Relaxed structures from a DFT study of these cases:
- the reaction Mo(C6H6)2 → C12H11Mo* + H* (by C-H scission) on bare Mo(110)
- Mo(C6H6)2 adsorbed on bare Mo(110)

They can include metastable forms and reference structures, such as a clean host or a free molecule. Learned potentials proposed many of the starting structures, and made any amorphous part.

A slab (C12H12Mo65), relaxed in r2SCAN+rVV10 with the first 32 atoms held:
89
Lattice="10.8912 0 0 -3.6304 10.2683 0 0 0 27.5" pbc="T T F"
Mo 0.908 1.284 6
Mo 3.63 1.284 6
Mo 6.353 1.284 6
Mo 9.076 1.284 6
Mo 0 3.851 6
Mo 2.723 3.851 6
Mo 5.446 3.851 6
Mo 8.168 3.851 6
Mo -0.908 6.418 6
Mo 1.815 6.418 6
Mo 4.538 6.418 6
Mo 7.261 6.418 6
Mo -1.815 8.985 6
Mo 0.908 8.985 6
Mo 3.63 8.985 6
Mo 6.353 8.985 6
Mo 0 0 8.223
Mo 2.723 0 8.223
Mo 5.446 0 8.223
Mo 8.168 0 8.223
Mo -0.908 2.567 8.223
Mo 1.815 2.567 8.223
Mo 4.538 2.567 8.223
Mo 7.261 2.567 8.223
Mo -1.815 5.134 8.223
Mo 0.908 5.134 8.223
Mo 3.63 5.134 8.223
Mo 6.353 5.134 8.223
Mo -2.723 7.701 8.223
Mo 0 7.701 8.223
Mo 2.723 7.701 8.223
Mo 5.446 7.701 8.223
Mo 6.354 1.281 10.442
Mo 9.078 1.28 10.449
Mo 0.003 3.85 10.449
Mo 2.719 3.842 10.441
Mo 8.159 3.857 10.45
Mo -0.905 6.417 10.442
Mo 0.903 8.988 10.443
Mo 6.36 8.991 10.441
Mo 0.909 1.283 10.466
Mo 3.636 1.284 10.464
Mo 5.435 3.854 10.459
Mo 1.824 6.411 10.456
Mo 4.546 6.412 10.459
Mo 7.254 6.426 10.459
Mo -1.814 8.979 10.464
Mo 3.639 8.978 10.456
Mo 0.002 0.01 12.583
Mo 8.169 0.014 12.571
Mo 7.28 2.541 12.57
Mo -0.9 2.562 12.597
Mo 1.807 2.562 12.583
Mo 4.547 2.551 12.58
Mo -1.784 5.125 12.57
Mo 0.895 5.129 12.571
Mo -2.705 7.698 12.58
Mo 0.006 7.698 12.595
Mo 2.657 7.747 12.591
Mo -0.904 10.265 12.599
Mo 1.82 10.263 12.595
Mo 3.641 5.142 12.665
Mo 6.416 5.089 12.699
Mo 5.441 7.689 12.665
C 3.87 6.889 14.556
H 2.986 7.513 14.806
C 4.899 4.615 14.859
C 3.714 5.456 14.903
C 6.356 6.678 14.86
C 5.169 7.514 14.903
C 6.22 5.228 14.986
H 4.806 3.565 15.13
H 7.316 7.116 15.13
H 2.746 5.039 15.158
H 5.239 8.567 15.158
H 7.074 4.624 15.269
Mo 4.952 6.124 16.675
H 2.404 6.491 18.276
H 3.907 8.474 18.273
H 3.368 4.174 18.361
C 4.02 5.037 18.396
C 3.474 6.353 18.369
C 5.742 7.312 18.401
C 4.328 7.48 18.372
H 6.397 8.173 18.368
H 5.853 3.872 18.478
C 5.43 4.869 18.487
H 7.359 5.86 18.484
C 6.285 5.998 18.486

A slab (C12H12Mo65), relaxed in r2SCAN+rVV10 with the first 32 atoms held:
89
Lattice="10.8912 0 0 -3.6304 10.2683 0 0 0 27.5" pbc="T T F"
Mo 0.908 1.284 6
Mo 3.63 1.284 6
Mo 6.353 1.284 6
Mo 9.076 1.284 6
Mo 0 3.851 6
Mo 2.723 3.851 6
Mo 5.446 3.851 6
Mo 8.168 3.851 6
Mo -0.908 6.418 6
Mo 1.815 6.418 6
Mo 4.538 6.418 6
Mo 7.261 6.418 6
Mo -1.815 8.985 6
Mo 0.908 8.985 6
Mo 3.63 8.985 6
Mo 6.353 8.985 6
Mo 0 0 8.223
Mo 2.723 0 8.223
Mo 5.446 0 8.223
Mo 8.168 0 8.223
Mo -0.908 2.567 8.223
Mo 1.815 2.567 8.223
Mo 4.538 2.567 8.223
Mo 7.261 2.567 8.223
Mo -1.815 5.134 8.223
Mo 0.908 5.134 8.223
Mo 3.63 5.134 8.223
Mo 6.353 5.134 8.223
Mo -2.723 7.701 8.223
Mo 0 7.701 8.223
Mo 2.723 7.701 8.223
Mo 5.446 7.701 8.223
Mo 3.631 1.284 10.41
Mo 9.076 1.283 10.445
Mo 0.018 3.838 10.447
Mo 8.19 3.84 10.447
Mo 5.456 3.865 10.44
Mo -0.891 6.401 10.447
Mo 1.815 6.418 10.445
Mo 4.521 6.434 10.447
Mo 7.261 6.417 10.446
Mo -1.826 8.97 10.44
Mo 3.613 8.997 10.447
Mo 6.333 8.995 10.447
Mo 0.924 1.272 10.48
Mo 6.336 1.295 10.48
Mo 2.739 3.839 10.48
Mo 0.891 8.996 10.48
Mo 6.389 5.185 12.499
Mo 8.132 7.65 12.5
Mo 8.158 0.006 12.585
Mo -0.896 2.561 12.585
Mo 7.293 2.582 12.623
Mo -1.762 5.096 12.577
Mo 0.917 5.126 12.585
Mo 3.635 5.169 12.621
Mo -0.004 7.666 12.623
Mo 2.714 7.709 12.585
Mo 5.392 7.739 12.577
Mo 7.23 10.253 12.623
Mo 5.424 0.015 12.681
Mo 1.838 2.551 12.682
Mo 4.563 2.602 12.711
Mo -0.932 10.234 12.706
C 5.871 3.146 14.45
H 6.863 3.724 14.423
C 4.657 4.017 14.449
H 4.883 5.141 14.424
H -1.227 7.695 14.416
C -1.008 8.823 14.448
H 7.673 9.089 14.415
C -2.233 9.679 14.447
Mo 3.625 1.284 14.998
C 1.404 0.512 15.424
H 0.561 1.194 15.391
H 6.688 1.355 15.394
C 5.849 2.043 15.425
C 3.616 3.637 15.419
H 2.692 4.205 15.384
H 0.95 8.641 15.397
C 0.022 9.203 15.427
C 2.187 0.472 16.591
C 5.065 2.091 16.59
C 3.912 2.912 16.587
C -0.284 9.927 16.592
H 1.943 1.092 17.443
H 5.303 1.471 17.444
H 3.245 2.939 17.439
H 0.381 9.91 17.445

A slab (C12H12Mo65), relaxed in r2SCAN+rVV10 with the first 32 atoms held:
89
Lattice="10.8912 0 0 -3.6304 10.2683 0 0 0 27.5" pbc="T T F"
Mo 0.908 1.284 6
Mo 3.63 1.284 6
Mo 6.353 1.284 6
Mo 9.076 1.284 6
Mo 0 3.851 6
Mo 2.723 3.851 6
Mo 5.446 3.851 6
Mo 8.168 3.851 6
Mo -0.908 6.418 6
Mo 1.815 6.418 6
Mo 4.538 6.418 6
Mo 7.261 6.418 6
Mo -1.815 8.985 6
Mo 0.908 8.985 6
Mo 3.63 8.985 6
Mo 6.353 8.985 6
Mo 0 0 8.223
Mo 2.723 0 8.223
Mo 5.446 0 8.223
Mo 8.168 0 8.223
Mo -0.908 2.567 8.223
Mo 1.815 2.567 8.223
Mo 4.538 2.567 8.223
Mo 7.261 2.567 8.223
Mo -1.815 5.134 8.223
Mo 0.908 5.134 8.223
Mo 3.63 5.134 8.223
Mo 6.353 5.134 8.223
Mo -2.723 7.701 8.223
Mo 0 7.701 8.223
Mo 2.723 7.701 8.223
Mo 5.446 7.701 8.223
Mo 3.634 1.289 10.445
Mo 0 3.85 10.43
Mo 7.257 6.412 10.445
Mo 3.63 8.985 10.43
Mo 0.917 1.278 10.455
Mo 6.357 1.279 10.457
Mo 9.088 1.275 10.452
Mo 8.174 3.849 10.457
Mo 2.717 3.852 10.457
Mo 5.446 3.85 10.467
Mo -0.917 6.423 10.455
Mo 1.803 6.426 10.452
Mo 4.534 6.422 10.457
Mo -1.815 8.985 10.46
Mo 0.899 8.992 10.455
Mo 6.362 8.978 10.455
Mo 5.496 0.013 12.551
Mo 10.88 0.008 12.65
Mo -0.905 2.573 12.583
Mo 1.811 2.619 12.551
Mo 4.549 2.583 12.586
Mo 7.255 2.571 12.601
Mo 0.905 5.128 12.583
Mo 3.636 5.13 12.601
Mo 6.342 5.118 12.586
Mo 9.08 5.082 12.551
Mo 0.012 7.693 12.65
Mo 2.727 7.706 12.583
Mo 5.395 7.688 12.551
Mo 4.534 10.263 12.583
Mo 2.73 0.01 12.671
Mo 8.161 7.691 12.67
C 1.215 0.047 14.806
C -1.215 7.654 14.805
C -0.361 8.858 14.807
C 7.622 9.11 14.807
C -2.664 7.788 14.981
C -0.967 10.181 14.981
H 0.766 0.992 15.091
H -0.766 6.708 15.091
H 0.68 8.747 15.093
H 6.581 9.222 15.092
H 3.276 0.777 15.206
H 7.615 6.923 15.206
Mo -1.815 8.984 16.639
H 0.675 8.743 18.345
H 6.584 9.227 18.342
C 1.242 0.016 18.379
H 3.277 0.742 18.444
H 0.8 1.004 18.364
H -0.802 6.698 18.369
H 7.612 6.96 18.445
C -1.243 7.686 18.383
C -0.402 8.851 18.377
C 7.661 9.12 18.377
C -2.644 7.839 18.462
C -0.988 10.132 18.461

A slab (C12H12Mo65), relaxed in r2SCAN+rVV10 with the first 32 atoms held:
89
Lattice="10.8912 0 0 -3.6304 10.2683 0 0 0 27.5" pbc="T T F"
Mo 0.908 1.284 6
Mo 3.63 1.284 6
Mo 6.353 1.284 6
Mo 9.076 1.284 6
Mo 0 3.851 6
Mo 2.723 3.851 6
Mo 5.446 3.851 6
Mo 8.168 3.851 6
Mo -0.908 6.418 6
Mo 1.815 6.418 6
Mo 4.538 6.418 6
Mo 7.261 6.418 6
Mo -1.815 8.985 6
Mo 0.908 8.985 6
Mo 3.63 8.985 6
Mo 6.353 8.985 6
Mo 0 0 8.223
Mo 2.723 0 8.223
Mo 5.446 0 8.223
Mo 8.168 0 8.223
Mo -0.908 2.567 8.223
Mo 1.815 2.567 8.223
Mo 4.538 2.567 8.223
Mo 7.261 2.567 8.223
Mo -1.815 5.134 8.223
Mo 0.908 5.134 8.223
Mo 3.63 5.134 8.223
Mo 6.353 5.134 8.223
Mo -2.723 7.701 8.223
Mo 0 7.701 8.223
Mo 2.723 7.701 8.223
Mo 5.446 7.701 8.223
Mo 0.92 1.31 10.435
Mo 3.639 1.284 10.435
Mo 5.469 3.844 10.441
Mo 2.763 3.877 10.415
Mo -0.928 6.422 10.44
Mo 1.78 6.4 10.414
Mo -1.812 8.974 10.434
Mo 6.367 1.271 10.465
Mo 9.108 1.287 10.48
Mo 8.193 3.829 10.485
Mo 0.012 3.855 10.451
Mo 4.538 6.421 10.458
Mo 7.242 6.436 10.481
Mo 0.893 8.998 10.452
Mo 3.632 8.981 10.46
Mo 6.313 8.988 10.471
Mo 3.674 5.099 12.533
Mo 0.862 5.16 12.536
Mo 2.676 7.608 12.522
Mo 5.406 0.031 12.623
Mo 1.88 2.638 12.55
Mo 4.573 2.551 12.581
Mo 7.248 2.6 12.595
Mo -1.799 5.122 12.585
Mo 6.333 5.147 12.603
Mo -2.708 7.673 12.613
Mo -0.053 7.716 12.579
Mo -3.547 10.253 12.573
Mo -0.903 10.243 12.657
Mo 8.109 0.04 12.753
Mo -0.838 2.51 12.83
Mo 5.441 7.727 12.802
C 3.644 8.085 14.422
C 3.159 9.501 14.402
H 2.479 0.557 14.48
C 0.959 2.169 14.483
C 1.334 0.708 14.611
H 2.833 7.3 14.561
H 2.061 9.59 14.632
H 1.762 2.924 14.739
Mo 9.915 0.206 14.877
H -0.851 3.366 14.968
C 4.856 7.742 15.124
C -0.334 2.399 15.153
H 5.083 6.686 15.247
C 7.578 0.17 15.255
H 7.093 1.12 15.457
C 1.047 0.053 15.897
C 5.328 8.629 16.139
H -2.05 9.413 16.152
C 4.705 9.869 16.331
C -0.568 1.803 16.43
C 0.199 0.685 16.823
H 6.002 8.239 16.894
H 9.541 2.188 17.076
H 8.446 0.143 17.26
H 0.004 0.211 17.779

A slab (C12H12Mo65), relaxed in r2SCAN+rVV10 with the first 32 atoms held:
89
Lattice="10.8912 0 0 -3.6304 10.2683 0 0 0 27.5" pbc="T T F"
Mo 0.908 1.284 6
Mo 3.63 1.284 6
Mo 6.353 1.284 6
Mo 9.076 1.284 6
Mo 0 3.851 6
Mo 2.723 3.851 6
Mo 5.446 3.851 6
Mo 8.168 3.851 6
Mo -0.908 6.418 6
Mo 1.815 6.418 6
Mo 4.538 6.418 6
Mo 7.261 6.418 6
Mo -1.815 8.985 6
Mo 0.908 8.985 6
Mo 3.63 8.985 6
Mo 6.353 8.985 6
Mo 0 0 8.223
Mo 2.723 0 8.223
Mo 5.446 0 8.223
Mo 8.168 0 8.223
Mo -0.908 2.567 8.223
Mo 1.815 2.567 8.223
Mo 4.538 2.567 8.223
Mo 7.261 2.567 8.223
Mo -1.815 5.134 8.223
Mo 0.908 5.134 8.223
Mo 3.63 5.134 8.223
Mo 6.353 5.134 8.223
Mo -2.723 7.701 8.223
Mo 0 7.701 8.223
Mo 2.723 7.701 8.223
Mo 5.446 7.701 8.223
Mo 3.637 1.29 10.441
Mo 9.072 1.286 10.444
Mo 0.001 3.848 10.442
Mo 2.725 3.847 10.449
Mo 1.806 6.424 10.45
Mo 4.542 6.417 10.449
Mo 7.257 6.409 10.441
Mo 3.633 8.985 10.442
Mo 0.916 1.277 10.456
Mo 6.354 1.277 10.464
Mo 5.446 3.85 10.466
Mo 8.174 3.851 10.464
Mo -0.918 6.421 10.459
Mo -1.807 8.979 10.46
Mo 0.9 8.993 10.459
Mo 6.362 8.978 10.456
Mo 10.825 0.046 12.591
Mo -0.902 2.562 12.595
Mo 1.816 2.581 12.57
Mo 4.54 2.577 12.583
Mo 7.265 2.564 12.599
Mo -1.806 5.118 12.579
Mo 0.926 5.109 12.57
Mo 3.638 5.129 12.597
Mo 6.345 5.129 12.583
Mo 2.753 7.692 12.57
Mo 5.433 7.695 12.571
Mo 1.833 10.265 12.58
Mo 4.544 10.265 12.595
Mo -2.712 7.709 12.666
Mo 0.064 7.657 12.697
Mo -0.912 10.256 12.666
C -2.483 9.454 14.554
H -3.367 10.077 14.805
C -1.452 7.181 14.871
C -2.637 8.02 14.904
C 0.004 9.245 14.859
C -1.185 10.081 14.906
C -0.13 7.794 14.984
H -1.544 6.129 15.133
H 0.964 9.684 15.127
H 2.517 0.867 15.152
H 7.285 7.604 15.159
H 0.726 7.192 15.266
Mo -1.395 8.692 16.672
H 7.031 9.451 18.249
H 1.572 0.903 18.307
H 3.978 0.212 18.397
H 7.62 7.008 18.352
C -2.491 7.757 18.389
C -2.826 9.146 18.351
C -0.436 9.734 18.412
C -1.8 10.122 18.383
H -0.876 6.315 18.513
C -1.133 7.367 18.497
H 0.931 8.037 18.46
C -0.107 8.344 18.466

A slab (C12H12Mo65), relaxed in r2SCAN+rVV10 with the first 32 atoms held:
89
Lattice="10.8912 0 0 -3.6304 10.2683 0 0 0 27.5" pbc="T T F"
Mo 0.908 1.284 6
Mo 3.63 1.284 6
Mo 6.353 1.284 6
Mo 9.076 1.284 6
Mo 0 3.851 6
Mo 2.723 3.851 6
Mo 5.446 3.851 6
Mo 8.168 3.851 6
Mo -0.908 6.418 6
Mo 1.815 6.418 6
Mo 4.538 6.418 6
Mo 7.261 6.418 6
Mo -1.815 8.985 6
Mo 0.908 8.985 6
Mo 3.63 8.985 6
Mo 6.353 8.985 6
Mo 0 0 8.223
Mo 2.723 0 8.223
Mo 5.446 0 8.223
Mo 8.168 0 8.223
Mo -0.908 2.567 8.223
Mo 1.815 2.567 8.223
Mo 4.538 2.567 8.223
Mo 7.261 2.567 8.223
Mo -1.815 5.134 8.223
Mo 0.908 5.134 8.223
Mo 3.63 5.134 8.223
Mo 6.353 5.134 8.223
Mo -2.723 7.701 8.223
Mo 0 7.701 8.223
Mo 2.723 7.701 8.223
Mo 5.446 7.701 8.223
Mo 0.016 3.833 10.449
Mo 5.443 3.878 10.436
Mo -0.921 6.381 10.403
Mo 1.828 6.417 10.442
Mo 4.532 6.447 10.417
Mo -1.81 8.977 10.445
Mo 6.347 8.989 10.449
Mo 0.933 1.258 10.471
Mo 3.642 1.281 10.529
Mo 6.334 1.314 10.462
Mo 9.078 1.285 10.457
Mo 2.743 3.823 10.457
Mo 8.168 3.845 10.451
Mo 7.259 6.425 10.452
Mo 0.891 8.995 10.465
Mo 3.597 9.008 10.47
Mo 0.856 5.155 12.519
Mo -0.062 7.64 12.538
Mo 8.185 0.027 12.573
Mo -0.893 2.566 12.577
Mo 7.266 2.59 12.572
Mo 9.068 5.102 12.566
Mo 3.616 5.164 12.617
Mo 6.381 5.16 12.551
Mo 2.745 7.73 12.614
Mo 5.411 7.729 12.577
Mo 8.111 7.699 12.556
Mo 7.266 10.234 12.591
Mo 1.855 2.537 12.734
Mo 4.611 2.649 12.697
Mo 5.453 0.042 12.756
Mo -0.962 10.213 12.792
H 1.29 3.581 14.354
C 1.524 8.782 14.419
C 3.507 4.042 14.521
H 3.317 5.266 14.477
C 0.039 8.586 14.459
H -0.279 7.528 14.678
H 2.126 7.893 14.74
C 2.283 3.29 14.882
Mo 3.657 1.525 15.061
H 5.625 4.036 15.132
C 1.944 10.014 15.146
H 3.008 10.241 15.157
C -0.76 9.543 15.252
C 4.637 3.649 15.358
H -1.813 9.292 15.352
C 2.052 2.705 16.161
C 4.877 0.088 16.342
H 1.066 2.346 16.43
C -0.127 10.069 16.43
C 4.426 3.053 16.62
C 3.146 2.629 17.042
H 5.417 0.505 17.183
H 5.279 2.89 17.266
H -0.684 10.217 17.346
H 3.037 2.147 18.005

A slab (C12H12Mo65), relaxed in r2SCAN+rVV10 with the first 32 atoms held:
89
Lattice="10.8912 0 0 -3.6304 10.2683 0 0 0 27.5" pbc="T T F"
Mo 0.908 1.284 6
Mo 3.63 1.284 6
Mo 6.353 1.284 6
Mo 9.076 1.284 6
Mo 0 3.851 6
Mo 2.723 3.851 6
Mo 5.446 3.851 6
Mo 8.168 3.851 6
Mo -0.908 6.418 6
Mo 1.815 6.418 6
Mo 4.538 6.418 6
Mo 7.261 6.418 6
Mo -1.815 8.985 6
Mo 0.908 8.985 6
Mo 3.63 8.985 6
Mo 6.353 8.985 6
Mo 0 0 8.223
Mo 2.723 0 8.223
Mo 5.446 0 8.223
Mo 8.168 0 8.223
Mo -0.908 2.567 8.223
Mo 1.815 2.567 8.223
Mo 4.538 2.567 8.223
Mo 7.261 2.567 8.223
Mo -1.815 5.134 8.223
Mo 0.908 5.134 8.223
Mo 3.63 5.134 8.223
Mo 6.353 5.134 8.223
Mo -2.723 7.701 8.223
Mo 0 7.701 8.223
Mo 2.723 7.701 8.223
Mo 5.446 7.701 8.223
Mo 0.008 3.838 10.444
Mo 5.445 3.876 10.433
Mo -0.92 6.386 10.411
Mo 1.829 6.416 10.447
Mo 4.547 6.45 10.398
Mo 7.265 6.424 10.45
Mo 0.925 1.249 10.474
Mo 3.635 1.276 10.519
Mo 6.333 1.312 10.46
Mo 9.078 1.279 10.465
Mo 2.733 3.832 10.454
Mo 8.162 3.847 10.45
Mo -1.807 8.98 10.453
Mo 0.881 8.993 10.455
Mo 3.602 9.009 10.47
Mo 6.359 8.995 10.452
Mo 0.852 5.156 12.53
Mo -0.054 7.661 12.549
Mo 8.145 0.021 12.596
Mo -0.903 2.564 12.571
Mo 7.26 2.584 12.573
Mo 3.631 5.13 12.641
Mo 6.387 5.138 12.553
Mo 9.074 5.106 12.573
Mo 2.761 7.684 12.591
Mo 5.443 7.702 12.588
Mo 8.127 7.7 12.576
Mo 7.266 10.217 12.592
Mo 1.822 2.522 12.691
Mo 4.607 2.643 12.673
Mo 5.458 0.028 12.783
Mo -0.923 10.225 12.837
H 4.041 6.8 13.707
H 1.166 3.682 14.214
C 1.675 8.744 14.41
C 3.417 4.035 14.498
C 0.185 8.713 14.478
H 2.164 7.754 14.601
H -0.223 7.678 14.665
C 2.127 3.452 14.826
Mo 3.524 1.749 14.966
C 2.388 9.873 14.981
H 3.455 9.742 15.155
H 5.441 4.197 15.305
C -0.49 9.673 15.366
C 4.439 3.827 15.484
H -1.487 9.394 15.692
C 5.307 0.408 15.942
C 1.828 2.808 16.067
C 3.978 0.087 16.31
H 0.829 2.43 16.251
H 5.902 1.001 16.628
C 4.141 3.211 16.722
C 2.849 2.734 17.025
H 3.613 0.304 17.303
H 4.939 3.058 17.439
H 2.671 2.235 17.969

A slab (C12H12Mo65), relaxed in r2SCAN+rVV10 with the first 32 atoms held:
89
Lattice="10.8912 0 0 -3.6304 10.2683 0 0 0 27.5" pbc="T T F"
Mo 0.908 1.284 6
Mo 3.63 1.284 6
Mo 6.353 1.284 6
Mo 9.076 1.284 6
Mo 0 3.851 6
Mo 2.723 3.851 6
Mo 5.446 3.851 6
Mo 8.168 3.851 6
Mo -0.908 6.418 6
Mo 1.815 6.418 6
Mo 4.538 6.418 6
Mo 7.261 6.418 6
Mo -1.815 8.985 6
Mo 0.908 8.985 6
Mo 3.63 8.985 6
Mo 6.353 8.985 6
Mo 0 0 8.223
Mo 2.723 0 8.223
Mo 5.446 0 8.223
Mo 8.168 0 8.223
Mo -0.908 2.567 8.223
Mo 1.815 2.567 8.223
Mo 4.538 2.567 8.223
Mo 7.261 2.567 8.223
Mo -1.815 5.134 8.223
Mo 0.908 5.134 8.223
Mo 3.63 5.134 8.223
Mo 6.353 5.134 8.223
Mo -2.723 7.701 8.223
Mo 0 7.701 8.223
Mo 2.723 7.701 8.223
Mo 5.446 7.701 8.223
Mo 0.925 1.277 10.441
Mo 3.624 1.3 10.435
Mo 6.358 1.298 10.426
Mo 2.736 3.843 10.447
Mo -0.917 6.418 10.447
Mo 4.507 6.394 10.439
Mo 3.64 8.98 10.41
Mo 6.348 8.992 10.45
Mo 9.092 1.296 10.453
Mo 0.019 3.843 10.48
Mo 5.441 3.848 10.468
Mo 8.165 3.856 10.451
Mo 1.815 6.413 10.45
Mo 7.271 6.413 10.459
Mo -1.822 8.967 10.453
Mo 0.914 8.98 10.464
Mo 0.907 5.104 12.537
Mo 8.128 0.034 12.633
Mo 4.546 2.561 12.581
Mo 7.252 2.593 12.603
Mo 9.93 2.583 12.589
Mo 3.63 5.129 12.603
Mo 6.397 5.097 12.613
Mo 9.069 5.137 12.599
Mo 5.496 7.647 12.591
Mo -2.693 7.689 12.644
Mo 0.036 7.654 12.611
Mo 1.797 10.263 12.566
Mo 1.806 2.513 12.709
Mo -3.606 10.234 12.666
Mo -0.863 10.24 12.731
Mo 2.73 7.677 12.754
C 0.212 1.621 14.533
Mo 5.457 9.11 14.544
C 1.697 7.741 14.645
C 2.244 9.105 14.587
C -2.332 9.639 14.613
H 1.442 9.886 14.582
C 0.048 0.156 14.832
H -0.677 2.218 14.818
C 2.597 0.002 14.886
C 2.655 1.449 14.882
C 1.481 2.261 14.877
C 2.719 6.724 14.89
H 0.635 7.554 14.9
H 2.399 5.686 15.017
H -2.385 8.599 14.968
H 3.577 1.897 15.25
H 1.482 3.216 15.388
C 3.369 9.478 15.478
H -0.318 9.726 15.491
C 3.898 7.108 15.636
H 6.806 10.245 15.817
H 6.942 0.188 15.943
H 4.555 6.32 15.986
C 4.043 8.41 16.138
H 4.696 8.589 16.99
